Relaxed structures: Pd6SnBi2

In Pd6SnBi2, one Sn atom in 4 was replaced by Al, Ga or Ge. All runs used one cell of 36 atoms, in which the atoms and the lattice relaxed.

Pd6SnBi2 (Cm), relaxed in r2SCAN:
{"group": "Cm", "cell": {"a": 5.713, "b": 5.714, "c": 11.031, "beta": 104.99}, "sites": [["Bi", "2a", 0.1861, 0, 0.3723], ["Bi", "2a", 0.3213, 0.5, 0.6422], ["Pd", "2a", 0.193, 0.5, 0.3866], ["Pd", "2a", 0.4992, 0.5, 0.9983], ["Pd", "4b", 0.1574, 0.25, 0.8148], ["Pd", "4b", 0.3419, 0.25, 0.1839], ["Sn", "2a", 0.0009, 0.5, 0.0019]]}

Pd6SnBi2 (Cm), relaxed in PBEsol:
{"group": "Cm", "cell": {"a": 5.666, "b": 5.667, "c": 10.92, "beta": 105.03}, "sites": [["Bi", "2a", 0.1887, 0, 0.3772], ["Bi", "2a", 0.3198, 0.5, 0.6395], ["Pd", "2a", 0.1917, 0.5, 0.3836], ["Pd", "2a", 0.4993, 0.5, 0.9986], ["Pd", "4b", 0.1569, 0.25, 0.8139], ["Pd", "4b", 0.3426, 0.25, 0.1851], ["Sn", "2a", 0.0008, 0.5, 0.0017]]}

Pd6SnBi2 (Cm), relaxed in HSE06:
{"group": "Cm", "cell": {"a": 5.683, "b": 5.684, "c": 11.102, "beta": 104.82}, "sites": [["Bi", "2a", 0.1832, 0, 0.3672], ["Bi", "2a", 0.3224, 0.5, 0.6441], ["Pd", "2a", 0.1957, 0.5, 0.3922], ["Pd", "2a", 0.4986, 0.5, 0.9971], ["Pd", "4b", 0.1573, 0.25, 0.8139], ["Pd", "4b", 0.3416, 0.2499, 0.1836], ["Sn", "2a", 0.0016, 0.5, 0.0029]]}

Al substituting for Sn in Pd6SnBi2 (Cm), 1 in 4, relaxed in r2SCAN:
36
Lattice="-8.0669 0.0001 0.0018 -0.0001 8.0669 -0.0018 2.019 2.019 -10.5948" pbc="T T T"
Pd -1.993 6.074 -10.584
Pd 1.999 6.074 -10.584
Pd -1.993 10.066 -10.584
Pd 1.999 10.066 -10.583
Pd 0.004 1.981 -8.673
Pd 0.005 6.093 -8.677
Pd -6.086 8.071 -8.673
Pd -1.974 8.072 -8.677
Pd -4.03 2.013 -8.638
Pd -6.054 4.037 -8.638
Pd -2.006 4.036 -8.641
Pd -4.031 6.061 -8.641
Bi -6.057 2.01 -6.812
Bi -2.001 2.01 -6.813
Bi -6.057 6.066 -6.813
Bi -2 6.067 -6.822
Pd -6.057 2.01 -4.089
Pd -2.018 2.01 -4.083
Pd -6.057 6.049 -4.083
Pd -2.019 6.048 -4.1
Bi -4.029 4.038 -3.941
Bi -0.009 4.038 -3.938
Bi -4.029 8.058 -3.938
Bi -0.009 8.058 -3.934
Pd -4.025 2.017 -1.944
Pd -0.008 2.017 -1.941
Pd -6.05 4.042 -1.944
Pd -2.018 4.075 -1.907
Pd -3.992 6.049 -1.907
Pd -0.042 6.049 -1.904
Pd -2.018 8.025 -1.904
Pd -6.05 8.059 -1.941
Sn -6.05 2.017 -0.015
Sn -2.016 2.017 -0.015
Sn -6.05 6.051 -0.015
Al -2.016 6.051 -0.017

Al substituting for Sn in Pd6SnBi2 (Cm), 1 in 4, relaxed in PBEsol:
36
Lattice="-8.0015 0.0008 0.0023 -0.0008 8.0015 -0.0023 2.0032 2.0032 -10.4898" pbc="T T T"
Pd -1.972 6.03 -10.482
Pd 1.979 6.029 -10.482
Pd -1.973 9.981 -10.482
Pd 1.978 9.981 -10.482
Pd 0.005 1.969 -8.571
Pd 0.006 6.042 -8.575
Pd -6.034 8.007 -8.571
Pd -1.96 8.008 -8.575
Pd -3.996 1.998 -8.543
Pd -6.004 4.006 -8.543
Pd -1.989 4.005 -8.547
Pd -3.998 6.013 -8.547
Bi -6.005 1.997 -6.714
Bi -1.985 1.997 -6.714
Bi -6.005 6.017 -6.714
Bi -1.985 6.017 -6.724
Pd -6.007 1.996 -4.014
Pd -2.003 1.995 -4.007
Bi -3.999 4.004 -3.958
Bi -0.007 4.003 -3.956
Pd -6.008 6 -4.007
Pd -2.003 5.999 -4.027
Bi -3.999 7.995 -3.956
Bi -0.008 7.995 -3.952
Pd -3.994 2.001 -1.935
Pd -0.007 2.001 -1.933
Pd -6.001 4.008 -1.935
Pd -2.002 4.038 -1.909
Pd -3.964 6.001 -1.909
Pd -0.039 6 -1.907
Pd -6.002 7.995 -1.933
Pd -2.002 7.964 -1.907
Sn -6.001 2.001 -0.011
Sn -2 2.001 -0.014
Sn -6.001 6.003 -0.014
Al -2 6.002 -0.013

Al substituting for Sn in Pd6SnBi2 (Cm), 1 in 4, relaxed in HSE06:
36
Lattice="-8.0235 -0.0002 0.0027 0.0002 8.0235 -0.0027 2.0094 2.0094 -10.6879" pbc="T T T"
Pd -1.981 6.042 -10.663
Pd 1.99 6.043 -10.663
Pd -1.981 10.014 -10.663
Pd 1.99 10.013 -10.662
Pd -4.006 2.004 -8.704
Pd 0.006 1.978 -8.735
Pd -6.02 4.017 -8.704
Pd -1.993 4.016 -8.709
Pd -4.007 6.03 -8.709
Pd 0.007 6.056 -8.74
Pd -6.045 8.029 -8.735
Pd -1.967 8.03 -8.74
Bi -6.023 2.001 -6.892
Bi -1.987 2.001 -6.895
Bi -6.023 6.036 -6.895
Bi -1.987 6.037 -6.904
Pd -6.026 1.998 -4.187
Pd -2.008 1.997 -4.187
Pd -6.026 6.015 -4.187
Pd -2.008 6.015 -4.201
Bi -4.005 4.018 -3.914
Bi -0.011 4.017 -3.913
Bi -4.006 8.012 -3.913
Bi -0.01 8.013 -3.911
Pd -4.004 2.006 -1.958
Pd -0.008 2.006 -1.955
Pd -6.017 4.02 -1.958
Pd -6.017 8.016 -1.955
Pd -2.007 4.049 -1.922
Pd -3.974 6.017 -1.922
Pd -0.038 6.017 -1.92
Pd -2.006 7.986 -1.92
Sn -6.017 2.006 -0.025
Sn -2.005 2.006 -0.026
Sn -6.017 6.019 -0.026
Al -2.004 6.019 -0.038

Ga substituting for Sn in Pd6SnBi2 (Cm), 1 in 4, relaxed in r2SCAN:
36
Lattice="-8.0724 0.0001 0.0018 -0.0001 8.0724 -0.0018 2.0204 2.0204 -10.588" pbc="T T T"
Pd -2.008 6.065 -10.577
Pd 2.014 6.065 -10.577
Pd -2.008 10.087 -10.577
Pd 2.014 10.086 -10.575
Pd 0.004 1.988 -8.666
Pd 0.005 6.093 -8.67
Pd -6.085 8.077 -8.666
Pd -1.979 8.078 -8.67
Pd -4.032 2.015 -8.625
Pd -6.058 4.041 -8.625
Pd -2.007 4.04 -8.628
Pd -4.033 6.065 -8.628
Bi -6.064 2.009 -6.806
Bi -1.999 2.009 -6.806
Bi -6.064 6.074 -6.806
Bi -1.998 6.074 -6.814
Pd -6.06 2.012 -4.085
Pd -2.021 2.011 -4.079
Pd -6.061 6.052 -4.079
Pd -2.021 6.052 -4.091
Bi -4.031 4.042 -3.942
Bi -0.01 4.041 -3.94
Bi -4.031 8.063 -3.94
Bi -0.009 8.063 -3.937
Pd -4.029 2.018 -1.948
Pd -0.008 2.018 -1.945
Pd -6.054 4.044 -1.948
Pd -2.019 4.071 -1.908
Pd -4.001 6.053 -1.908
Pd -0.036 6.054 -1.906
Pd -2.019 8.037 -1.906
Pd -6.055 8.065 -1.945
Sn -6.054 2.019 -0.014
Sn -2.017 2.019 -0.015
Sn -6.054 6.055 -0.015
Ga -2.017 6.056 -0.023

Ga substituting for Sn in Pd6SnBi2 (Cm), 1 in 4, relaxed in PBEsol:
36
Lattice="-8.006 0.0008 0.0025 -0.0008 8.006 -0.0025 2.0045 2.0045 -10.4818" pbc="T T T"
Pd -1.986 6.021 -10.473
Pd 1.993 6.021 -10.474
Pd -1.986 10 -10.474
Pd 1.992 9.999 -10.473
Pd 0.005 1.974 -8.565
Pd 0.006 6.043 -8.569
Pd -6.033 8.012 -8.565
Pd -1.964 8.013 -8.569
Pd -3.997 2 -8.529
Pd -6.007 4.009 -8.529
Pd -1.99 4.007 -8.533
Pd -3.999 6.017 -8.533
Bi -6.012 1.995 -6.708
Bi -1.982 1.995 -6.706
Bi -6.012 6.025 -6.706
Bi -1.982 6.025 -6.716
Pd -6.01 1.997 -4.011
Pd -2.005 1.996 -4.002
Bi -4 4.007 -3.959
Bi -0.009 4.006 -3.958
Pd -6.011 6.002 -4.002
Pd -2.005 6.002 -4.018
Bi -4.001 7.998 -3.958
Bi -0.009 7.998 -3.955
Pd -3.998 2.002 -1.939
Pd -0.007 2.001 -1.937
Pd -6.005 4.009 -1.939
Pd -2.003 4.036 -1.909
Pd -3.971 6.004 -1.909
Pd -0.034 6.004 -1.907
Pd -6.006 8 -1.937
Pd -2.003 7.973 -1.907
Sn -6.004 2.003 -0.009
Sn -2.001 2.002 -0.013
Sn -6.004 6.006 -0.013
Ga -2.001 6.006 -0.019

Ga substituting for Sn in Pd6SnBi2 (Cm), 1 in 4, relaxed in HSE06:
36
Lattice="-8.0289 -0.0002 0.0031 0.0002 8.0289 -0.0031 2.0112 2.0112 -10.6842" pbc="T T T"
Pd -1.991 6.038 -10.659
Pd 2.002 6.038 -10.659
Pd -1.99 10.03 -10.659
Pd 2.001 10.03 -10.658
Pd -4.008 2.007 -8.697
Pd 0.007 1.987 -8.726
Pd -6.022 4.021 -8.697
Pd -1.994 4.02 -8.701
Pd -4.009 6.034 -8.701
Pd 0.008 6.055 -8.731
Pd -6.042 8.035 -8.726
Pd -1.974 8.036 -8.731
Bi -6.026 2.003 -6.888
Bi -1.987 2.002 -6.89
Bi -6.026 6.041 -6.89
Bi -1.987 6.042 -6.898
Pd -6.029 1.999 -4.184
Pd -2.011 1.999 -4.185
Pd -6.03 6.018 -4.185
Pd -2.01 6.019 -4.195
Bi -4.009 4.02 -3.914
Bi -0.011 4.019 -3.915
Bi -4.01 8.018 -3.915
Bi -0.01 8.019 -3.915
Pd -4.008 2.007 -1.96
Pd -0.007 2.006 -1.958
Pd -6.022 4.021 -1.96
Pd -6.022 8.022 -1.958
Pd -2.008 4.044 -1.929
Pd -3.985 6.021 -1.929
Pd -0.03 6.021 -1.928
Pd -2.008 7.998 -1.928
Sn -6.021 2.008 -0.023
Sn -2.006 2.008 -0.027
Sn -6.021 6.023 -0.027
Ga -2.006 6.023 -0.042

Ge substituting for Sn in Pd6SnBi2 (Cm), 1 in 4, relaxed in r2SCAN:
36
Lattice="-8.0692 0.0006 0.0005 -0.0006 8.0692 -0.0005 2.0177 2.0177 -10.6076" pbc="T T T"
Pd -6.045 2.025 -10.587
Pd -2.023 2.023 -10.589
Pd -6.047 6.047 -10.589
Pd -2.021 6.049 -10.591
Pd 0 1.979 -8.69
Pd 0.001 6.09 -8.688
Pd -6.09 8.07 -8.69
Pd -1.98 8.07 -8.688
Pd -4.033 2.01 -8.634
Pd -6.06 4.036 -8.634
Pd -2.009 4.035 -8.636
Pd -4.035 6.061 -8.636
Bi -6.071 1.999 -6.821
Bi -1.997 2 -6.819
Bi -6.07 6.073 -6.819
Bi -1.998 6.072 -6.822
Pd -6.054 2.016 -4.101
Pd -2.017 2.015 -4.091
Pd -6.055 6.053 -4.091
Pd -2.017 6.053 -4.095
Bi -4.029 4.041 -3.943
Bi -0.006 4.041 -3.942
Bi -4.029 8.064 -3.942
Bi -0.006 8.064 -3.939
Pd -4.025 2.018 -1.953
Pd -0.01 2.018 -1.95
Pd -6.052 4.045 -1.953
Pd -6.052 8.06 -1.95
Pd -2.017 4.065 -1.907
Pd -4.005 6.053 -1.907
Pd -0.031 6.052 -1.901
Pd -2.017 8.039 -1.901
Ge -2.02 6.05 -0.098
Sn -6.051 2.019 -0.017
Sn -2.018 2.018 -0.009
Sn -6.052 6.052 -0.009

Ge substituting for Sn in Pd6SnBi2 (Cm), 1 in 4, relaxed in PBEsol:
36
Lattice="-8.0021 0.0005 0.0006 -0.0005 8.0021 -0.0006 2.0011 2.0011 -10.5017" pbc="T T T"
Pd -6.003 2 -10.484
Pd -1.998 1.998 -10.486
Pd -1.997 6.006 -10.488
Pd 1.998 6.004 -10.487
Pd 0 1.965 -8.589
Pd 0.001 6.037 -8.587
Pd -6.037 8.002 -8.589
Pd -1.965 8.003 -8.587
Pd -4 1.993 -8.542
Pd -6.009 4.003 -8.542
Pd -1.992 4.001 -8.543
Pd -4.001 6.01 -8.543
Bi -6.018 1.984 -6.724
Bi -1.982 1.985 -6.72
Bi -6.018 6.02 -6.72
Bi -1.983 6.02 -6.724
Pd -6.002 2 -4.029
Pd -2 1.999 -4.018
Bi -3.996 4.007 -3.958
Bi -0.004 4.006 -3.958
Pd -6.003 6.002 -4.018
Pd -2 6.003 -4.022
Bi -3.997 7.998 -3.958
Bi -0.004 7.998 -3.957
Pd -3.993 2.001 -1.944
Pd -0.008 2.001 -1.941
Pd -6.002 4.009 -1.944
Pd -2 4.03 -1.907
Pd -3.972 6.003 -1.907
Pd -0.03 6.002 -1.903
Pd -6.002 7.995 -1.941
Pd -2 7.973 -1.903
Ge -2.003 6 -0.072
Sn -6.001 2.001 -0.014
Sn -2.001 2.001 -0.011
Sn -6.002 6.001 -0.011

Ge substituting for Sn in Pd6SnBi2 (Cm), 1 in 4, relaxed in HSE06:
36
Lattice="-8.0155 0.0003 -0.0009 -0.0003 8.0155 0.0009 2.0026 2.0026 -10.7138" pbc="T T T"
Pd -1.98 6.035 -10.68
Pd 1.977 6.034 -10.679
Pd -1.982 9.993 -10.679
Pd 1.978 9.994 -10.677
Pd -4.01 1.996 -8.728
Pd -0.003 1.971 -8.735
Pd -6.02 4.006 -8.728
Pd -2 4.005 -8.729
Pd -4.011 6.015 -8.729
Pd -0.002 6.039 -8.733
Pd -6.044 8.013 -8.735
Pd -1.977 8.014 -8.733
Bi -6.023 1.993 -6.906
Bi -1.998 1.994 -6.906
Bi -6.022 6.018 -6.906
Bi -1.999 6.017 -6.908
Pd -6.011 2.005 -4.202
Pd -2.002 2.006 -4.199
Pd -6.01 6.014 -4.199
Pd -2.003 6.013 -4.203
Bi -4.005 4.01 -3.923
Bi 0.001 4.011 -3.926
Bi -4.005 8.017 -3.926
Bi -0.001 8.015 -3.926
Pd -4 2.004 -1.953
Pd -0.007 2.004 -1.952
Pd -6.012 4.016 -1.953
Pd -6.012 8.008 -1.952
Pd -2.002 4.029 -1.943
Pd -3.987 6.013 -1.943
Pd -0.02 6.013 -1.942
Pd -2.003 7.995 -1.942
Ge -2.005 6.011 -0.179
Sn -6.012 2.004 -0.027
Sn -2.005 2.003 -0.012
Sn -6.013 6.011 -0.012
